Relaxed structures: Pm-3m ScAl3(110) on Im-3m Ta(110)

2 cells of ScAl3(110) on 6 of Ta(110), with [1-10] along [1-1-1]; the film is strained by −1.1% and −1.1% in the plane and +0.9% along its normal. The learned potential PET-MAD placed the film on the substrate, for up to three pairs of terminations. DFT then relaxed up to 6 Å on each side of the interface, with the rest of the substrate held and the rest of the film rigid, and the same atoms of each slab alone.

The interface (24 Al, 8 Sc and 30 Ta atoms), relaxed in r2SCAN+rVV10:
62
Lattice="-5.7054 0 0 0 -8.0687 0 0 0 34.56" pbc="T T F"
Ta -3.803 -5.382 6.535
Ta -0.95 -5.382 6.535
Ta -4.754 -2.692 6.535
Ta -1.901 -2.692 6.535
Ta -5.705 -0.003 6.535
Ta -2.852 -0.003 6.535
Ta -4.754 -6.725 8.741
Ta -1.901 -6.725 8.741
Ta -2.852 -4.035 8.741
Ta 0 -4.035 8.741
Ta -3.803 -1.346 8.741
Ta -0.951 -1.346 8.741
Ta -3.804 -5.379 11.105
Ta -0.951 -5.379 11.105
Ta -4.755 -2.69 11.105
Ta -1.902 -2.69 11.105
Ta -2.853 0 11.105
Ta 0 0 11.105
Ta -4.756 -6.727 13.348
Ta -1.9 -6.731 13.381
Ta -5.692 -4.022 13.44
Ta -2.837 -4.014 13.429
Ta -0.957 -1.371 13.44
Ta -3.808 -1.36 13.451
Ta -5.612 -8.045 15.615
Ta -3.922 -5.425 15.616
Ta -2.751 -7.999 15.693
Ta -1.082 -5.466 15.661
Ta -4.701 -2.69 15.852
Ta -1.836 -2.692 15.9
Al -3.058 -4.353 17.836
Al -0.165 -4.35 17.848
Al -3.311 -1.231 17.907
Al -0.455 -1.185 17.884
Al -4.617 -6.844 17.992
Sc -1.77 -6.825 18.861
Al -4.605 -2.797 19.521
Sc -1.743 -2.813 19.631
Al -3.201 -4.9 20.703
Al -0.292 -4.918 20.715
Al -3.205 -0.706 20.729
Al -0.309 -0.708 20.708
Al -1.753 -6.84 22.101
Sc -4.605 -6.841 22.26
Sc -4.607 -2.809 22.274
Al -1.755 -2.808 22.306
Al -3.188 -4.826 23.72
Al -0.319 -4.825 23.72
Al -3.188 -0.792 23.72
Al -0.319 -0.791 23.72
Sc -1.754 -6.842 25.106
Sc -1.754 -2.808 25.106
Al -4.605 -6.84 25.182
Al -4.605 -2.806 25.182
Al -3.169 -4.824 26.661
Al -0.332 -4.824 26.659
Al -3.169 -0.789 26.661
Al -0.332 -0.79 26.659
Sc -4.605 -6.841 28.099
Al -1.75 -6.841 28.052
Sc -4.605 -2.806 28.099
Al -1.75 -2.807 28.052

The strained slab of Pm-3m ScAl3(110) alone (24 Al and 8 Sc atoms), relaxed in r2SCAN+rVV10:
32
Lattice="-5.7054 0 0 0 -8.0687 0 0 0 24" pbc="T T F"
Al -3.245 -4.826 6.934
Al -0.282 -4.826 6.933
Al -3.245 -0.792 6.934
Al -0.283 -0.792 6.933
Al -4.616 -6.843 8.159
Al -4.616 -2.809 8.158
Sc -1.763 -6.843 8.367
Sc -1.763 -2.809 8.367
Al -3.212 -4.826 9.755
Al -0.314 -4.826 9.755
Al -3.212 -0.792 9.755
Al -0.314 -0.792 9.755
Sc -4.615 -6.844 11.232
Al -1.763 -6.844 11.21
Sc -4.615 -2.809 11.232
Al -1.763 -2.809 11.21
Al -3.197 -4.827 12.7
Al -0.328 -4.827 12.701
Al -3.197 -0.793 12.7
Al -0.328 -0.792 12.701
Sc -1.763 -6.843 14.086
Sc -1.763 -2.809 14.086
Al -4.614 -6.842 14.163
Al -4.614 -2.807 14.163
Al -3.178 -4.825 15.642
Al -0.341 -4.825 15.64
Al -3.178 -0.791 15.642
Al -0.341 -0.791 15.64
Al -1.759 -6.843 17.032
Al -1.759 -2.808 17.032
Sc -4.614 -6.842 17.08
Sc -4.614 -2.807 17.08

The interface (24 Al, 8 Sc and 30 Ta atoms), relaxed in r2SCAN+rVV10:
62
Lattice="-5.7054 0 0 0 -8.0687 0 0 0 35.84" pbc="T T F"
Ta -3.803 -5.382 7.062
Ta -0.95 -5.382 7.062
Ta -4.754 -2.692 7.062
Ta -1.901 -2.692 7.062
Ta -5.705 -0.003 7.062
Ta -2.852 -0.003 7.062
Ta -4.754 -6.725 9.267
Ta -1.901 -6.725 9.267
Ta -2.852 -4.035 9.267
Ta 0 -4.035 9.267
Ta -3.803 -1.346 9.267
Ta -0.951 -1.346 9.267
Ta -3.804 -5.379 11.632
Ta -0.951 -5.379 11.632
Ta -4.755 -2.69 11.632
Ta -1.902 -2.69 11.632
Ta -2.853 0 11.632
Ta 0 0 11.632
Ta -3.793 -1.372 13.914
Ta -0.933 -1.346 13.897
Ta -4.731 -6.705 13.953
Ta -1.894 -6.707 13.96
Ta -2.839 -4.071 13.959
Ta -5.687 -4.041 13.97
Ta -0.162 -0.03 16.139
Ta -1.684 -2.702 16.177
Ta -3.032 -0.059 16.188
Ta -0.914 -5.363 16.32
Ta -4.545 -2.641 16.289
Ta -3.82 -5.423 16.372
Al -2.141 -6.75 18.36
Al -2.68 -3.902 18.432
Al -1.908 -1.316 18.582
Sc -4.956 -7.609 18.685
Sc -5.568 -3.631 18.733
Al -3.771 -5.59 20.214
Al -4.016 -1.724 20.206
Al -0.795 -5.68 20.307
Sc -2.286 -7.79 21.406
Sc -2.273 -3.586 21.54
Al -5.124 -7.701 21.584
Al -5.153 -3.67 21.644
Al -3.717 -5.694 22.99
Al -0.889 -5.706 23.043
Al -3.673 -1.645 23.043
Al -0.837 -1.642 23.029
Sc -5.128 -7.707 24.496
Al -2.273 -7.707 24.487
Sc -5.128 -3.673 24.496
Al -2.273 -3.672 24.487
Al -3.718 -5.69 25.964
Al -0.83 -5.69 25.962
Al -3.718 -1.656 25.964
Al -0.83 -1.656 25.962
Sc -2.275 -7.707 27.348
Sc -2.275 -3.673 27.348
Al -5.127 -7.706 27.572
Al -5.127 -3.672 27.572
Al -3.76 -5.687 28.801
Al -0.789 -5.689 28.804
Al -3.76 -1.653 28.801
Al -0.789 -1.654 28.804

The strained slab of Pm-3m ScAl3(110) alone (24 Al and 8 Sc atoms), relaxed in r2SCAN+rVV10:
32
Lattice="-5.7054 0 0 0 -8.0687 0 0 0 24" pbc="T T F"
Sc -5.064 -7.715 6.941
Sc -5.064 -3.681 6.941
Al -2.212 -7.715 6.958
Al -2.212 -3.681 6.958
Al -3.635 -5.698 8.362
Al -0.789 -5.698 8.362
Al -3.635 -1.664 8.362
Al -0.789 -1.664 8.362
Al -5.064 -7.715 9.846
Al -5.064 -3.681 9.846
Sc -2.212 -7.716 9.895
Sc -2.212 -3.681 9.895
Al -3.652 -5.699 11.284
Al -0.771 -5.699 11.283
Al -3.652 -1.664 11.284
Al -0.771 -1.664 11.283
Sc -5.066 -7.716 12.771
Al -2.211 -7.716 12.761
Sc -5.066 -3.682 12.771
Al -2.211 -3.681 12.761
Al -3.656 -5.699 14.238
Al -0.768 -5.699 14.237
Al -3.656 -1.665 14.238
Al -0.768 -1.665 14.237
Sc -2.212 -7.716 15.623
Sc -2.212 -3.682 15.623
Al -5.065 -7.715 15.847
Al -5.065 -3.681 15.847
Al -3.698 -5.696 17.075
Al -0.727 -5.697 17.078
Al -3.698 -1.662 17.075
Al -0.727 -1.663 17.078
